Relaxed structures: Pb(111) on SiO2(110) (rutile structure)

The metal film is strained to fit the substrate, and the learned potential PET-MAD placed it. DFT then relaxed the substrate's upper half and the film's two nearest planes, with the rest of the film rigid.

The interface (48 O, 24 Pb and 24 Si atoms), relaxed in r2SCAN+rVV10:
96
Lattice="-5.9049 0 0 0 -10.6716 0 0 0 30.8713" pbc="T T F"
O -2.952 -8.007 5.5
O -2.952 -5.339 5.5
O -2.952 -2.671 5.5
O -2.952 -0.003 5.5
O -4.816 -9.34 6.539
Si -2.952 -9.341 6.499
O -1.088 -9.34 6.538
O -4.816 -6.672 6.539
Si -2.952 -6.673 6.499
O -1.088 -6.672 6.538
O -4.816 -4.004 6.539
Si -2.952 -4.005 6.499
O -1.088 -4.004 6.538
O -4.816 -1.336 6.539
Si -2.952 -1.337 6.499
O -1.088 -1.336 6.538
Si 0.001 -8.006 6.781
Si 0.001 -5.338 6.781
Si 0.001 -2.67 6.781
Si 0.001 -0.002 6.781
O -2.952 -8.005 7.809
O -2.952 -5.337 7.809
O -2.952 -2.669 7.809
O -2.952 -0.001 7.809
O 0 -8.004 8.478
O 0 -5.336 8.478
O 0 -2.668 8.478
O 0 -0.001 8.478
O -4.099 -9.338 9.617
O -1.806 -9.338 9.617
Si 0 -9.338 9.617
Si -2.953 -8.004 9.617
O -4.099 -6.67 9.617
O -1.806 -6.67 9.617
Si 0 -6.67 9.617
Si -2.953 -5.336 9.617
O -4.099 -4.002 9.617
O -1.806 -4.002 9.617
Si 0 -4.002 9.617
Si -2.953 -2.668 9.617
O -4.099 -1.334 9.617
O -1.806 -1.334 9.617
Si 0 -1.334 9.617
Si -2.953 0 9.617
O 0 -10.67 10.762
O 0 -8.001 10.755
O 0 -5.336 10.753
O 0 -2.67 10.758
O -2.955 -10.671 11.419
O -2.954 -8.002 11.422
O -2.954 -5.336 11.424
O -2.954 -2.669 11.42
Si -0.002 -10.67 12.493
Si -0.002 -8.002 12.47
Si -0.002 -5.334 12.461
Si -0.002 -2.666 12.48
O -4.808 -9.329 12.676
Si -2.954 -9.34 12.699
O -1.101 -9.329 12.671
O -4.81 -6.666 12.677
Si -2.954 -6.67 12.698
O -1.099 -6.666 12.673
O -4.809 -4.005 12.675
Si -2.954 -3.996 12.697
O -1.1 -4.006 12.67
O -4.807 -1.336 12.675
Si -2.953 -1.329 12.697
O -1.102 -1.336 12.669
O -2.952 -10.67 13.719
O -2.954 -8.003 13.719
O -2.954 -5.333 13.719
O -2.953 -2.664 13.718
Pb -0.081 -10.522 16.276
Pb -0.082 -3.41 16.327
Pb -3.032 -8.708 16.437
Pb -0.092 -6.972 16.402
Pb -3.012 -1.66 16.399
Pb -3.044 -5.194 16.451
Pb -2.019 -10.525 19.142
Pb -5.026 -8.749 19.106
Pb -5.043 -5.169 19.128
Pb -5.019 -1.614 19.054
Pb -2.047 -6.964 19.201
Pb -2.034 -3.389 19.173
Pb -4.096 -10.51 22.065
Pb -1.144 -8.732 22.065
Pb -4.096 -6.953 22.065
Pb -1.144 -5.175 22.065
Pb -4.096 -3.396 22.065
Pb -1.144 -1.617 22.065
Pb -0.16 -10.511 24.926
Pb -3.112 -8.732 24.926
Pb -0.16 -6.953 24.926
Pb -3.112 -5.175 24.926
Pb -0.16 -3.396 24.926
Pb -3.112 -1.617 24.926

The strained film alone (24 Pb atoms), relaxed in r2SCAN+rVV10:
24
Lattice="-5.9049 0 0 0 -10.6716 0 0 0 30.8713" pbc="T T F"
Pb -0.096 -10.516 16.426
Pb -3.058 -8.736 16.38
Pb -0.102 -6.957 16.426
Pb -3.06 -5.185 16.392
Pb -0.104 -3.409 16.427
Pb -3.06 -1.629 16.365
Pb -2.037 -10.518 19.074
Pb -4.989 -8.738 19.112
Pb -2.051 -6.96 19.108
Pb -4.993 -5.185 19.121
Pb -2.044 -3.407 19.086
Pb -4.983 -1.627 19.107
Pb -4.096 -10.51 22.065
Pb -1.144 -8.732 22.065
Pb -4.096 -6.953 22.065
Pb -1.144 -5.175 22.065
Pb -4.096 -3.396 22.065
Pb -1.144 -1.617 22.065
Pb -0.16 -10.511 24.926
Pb -3.112 -8.732 24.926
Pb -0.16 -6.953 24.926
Pb -3.112 -5.175 24.926
Pb -0.16 -3.396 24.926
Pb -3.112 -1.617 24.926

The substrate's slab alone (48 O and 24 Si atoms), relaxed in r2SCAN+rVV10:
72
Lattice="-5.9049 0 0 0 -10.6716 0 0 0 30.8713" pbc="T T F"
O -2.952 -8.007 5.5
O -2.952 -5.339 5.5
O -2.952 -2.671 5.5
O -2.952 -0.003 5.5
O -4.816 -9.34 6.539
Si -2.952 -9.341 6.499
O -1.088 -9.34 6.538
O -4.816 -6.672 6.539
Si -2.952 -6.673 6.499
O -1.088 -6.672 6.538
O -4.816 -4.004 6.539
Si -2.952 -4.005 6.499
O -1.088 -4.004 6.538
O -4.816 -1.336 6.539
Si -2.952 -1.337 6.499
O -1.088 -1.336 6.538
Si 0.001 -8.006 6.781
Si 0.001 -5.338 6.781
Si 0.001 -2.67 6.781
Si 0.001 -0.002 6.781
O -2.952 -8.005 7.809
O -2.952 -5.337 7.809
O -2.952 -2.669 7.809
O -2.952 -0.001 7.809
O 0 -8.004 8.478
O 0 -5.336 8.478
O 0 -2.668 8.478
O 0 -0.001 8.478
O -4.099 -9.338 9.617
O -1.806 -9.338 9.617
Si 0 -9.338 9.617
Si -2.953 -8.004 9.617
O -4.099 -6.67 9.617
O -1.806 -6.67 9.617
Si 0 -6.67 9.617
Si -2.953 -5.336 9.617
O -4.099 -4.002 9.617
O -1.806 -4.002 9.617
Si 0 -4.002 9.617
Si -2.953 -2.668 9.617
O -4.099 -1.334 9.617
O -1.806 -1.334 9.617
Si 0 -1.334 9.617
Si -2.953 0 9.617
O 0 -8.004 10.756
O 0 -5.336 10.756
O 0 -2.668 10.756
O 0 -0.001 10.756
O -2.953 -8.005 11.425
O -2.953 -5.337 11.425
O -2.953 -2.669 11.425
O -2.953 -0.001 11.425
Si 0 -8.005 12.453
Si 0 -5.337 12.453
Si 0 -2.67 12.453
Si 0 -0.002 12.453
O -4.816 -9.339 12.696
Si -2.952 -9.34 12.735
O -1.089 -9.339 12.696
O -4.816 -6.671 12.696
Si -2.952 -6.672 12.735
O -1.089 -6.671 12.696
O -4.816 -4.003 12.696
Si -2.952 -4.005 12.735
O -1.089 -4.003 12.696
O -4.816 -1.336 12.696
Si -2.952 -1.337 12.735
O -1.089 -1.336 12.696
O -2.952 -8.007 13.734
O -2.952 -5.339 13.734
O -2.952 -2.671 13.734
O -2.952 -0.003 13.734

The strained film alone (24 Pb atoms), relaxed in r2SCAN+rVV10:
24
Lattice="-5.9049 0 0 0 -10.6716 0 0 0 30.8713" pbc="T T F"
Pb -0.076 -10.501 16.035
Pb -3.029 -8.723 16.035
Pb -0.076 -6.944 16.035
Pb -3.029 -5.165 16.035
Pb -0.076 -3.387 16.035
Pb -3.029 -1.608 16.035
Pb -2.024 -10.5 18.744
Pb -4.976 -8.722 18.744
Pb -2.024 -6.943 18.744
Pb -4.976 -5.164 18.744
Pb -2.024 -3.386 18.744
Pb -4.976 -1.607 18.744
Pb -4.048 -10.499 21.745
Pb -1.096 -8.72 21.745
Pb -4.048 -6.942 21.745
Pb -1.096 -5.163 21.745
Pb -4.048 -3.384 21.745
Pb -1.096 -1.606 21.745
Pb -0.111 -10.499 24.605
Pb -3.064 -8.72 24.605
Pb -0.111 -6.942 24.605
Pb -3.064 -5.163 24.605
Pb -0.111 -3.384 24.605
Pb -3.064 -1.606 24.605
